Relaxed crystal structures

CaRe2O8 (P-3m1), relaxed in r2SCAN+rVV10:
{"group": "P-3m1", "cell": {"a": 6.332, "c": 4.891}, "sites": [["Ca", "1a", 0, 0, 0], ["Re", "2d", "1/3", "2/3", 0.3481], ["O", "2d", "1/3", "2/3", 0.6976], ["O", "6i", 0.1827, 0.8173, 0.2418]]}

CaTa2O6 (P-31m), relaxed in r2SCAN+rVV10:
{"group": "P-31m", "cell": {"a": 5.269, "c": 4.905}, "sites": [["Ca", "1a", 0, 0, 0], ["Ta", "2d", "1/3", "2/3", 0.5], ["O", "6k", 0.3698, 0, 0.2807]]}

CaAs2O6 (P-31m), relaxed in optB86b-vdW:
{"group": "P-31m", "cell": {"a": 4.879, "c": 5.07}, "sites": [["Ca", "1a", 0, 0, 0], ["As", "2d", "1/3", "2/3", 0.5], ["O", "6k", 0.3767, 0, 0.2942]]}

BaCa2(AsO4)2 (R-3), relaxed in r2SCAN+rVV10:
{"group": "R-3", "cell": {"a": 5.502, "c": 19.813}, "sites": [["Ba", "3a", 0, 0, 0], ["Ca", "6c", 0, 0, 0.2007], ["As", "6c", 0, 0, 0.411], ["O", "6c", 0, 0, 0.3261], ["O", "18f", 0.0101, 0.4251, 0.2268]]}

KCaAsO4 (R-3), relaxed in r2SCAN+rVV10:
{"group": "R-3", "cell": {"a": 5.409, "c": 28.818}, "sites": [["K", "6c", 0, 0, 0.2878], ["Ca", "6c", 0, 0, 0.1592], ["As", "6c", 0, 0, 0.4347], ["O", "6c", 0, 0, 0.3769], ["O", "18f", 0.0518, 0.3564, 0.212]]}

BaCa2(AsO4)2 (C2/c), relaxed in r2SCAN+rVV10:
{"group": "C2/c", "cell": {"a": 13.561, "b": 5.55, "c": 9.632, "beta": 104.83}, "sites": [["Ba", "4e", 0, 0.2229, 0.25], ["Ca", "8f", 0.3042, 0.2811, 0.3531], ["As", "8f", 0.6149, 0.2232, 0.4567], ["O", "8f", 0.6599, 0.9489, 0.4235], ["O", "8f", 0.6573, 0.4365, 0.3616], ["O", "8f", 0.6594, 0.2896, 0.634], ["O", "8f", 0.486, 0.2279, 0.4113]]}

BaCa2(AsO4)2 (C2/c), no spin, relaxed in r2SCAN+rVV10:
{"group": "C2/c", "cell": {"a": 13.561, "b": 5.551, "c": 9.631, "beta": 104.82}, "sites": [["Ba", "4e", 0, 0.223, 0.25], ["Ca", "8f", 0.1959, 0.219, 0.6469], ["As", "8f", 0.1149, 0.2768, 0.9566], ["O", "8f", 0.0139, 0.2721, 0.5887], ["O", "8f", 0.1573, 0.0635, 0.8616], ["O", "8f", 0.1594, 0.2103, 0.134], ["O", "8f", 0.16, 0.449, 0.4235]]}
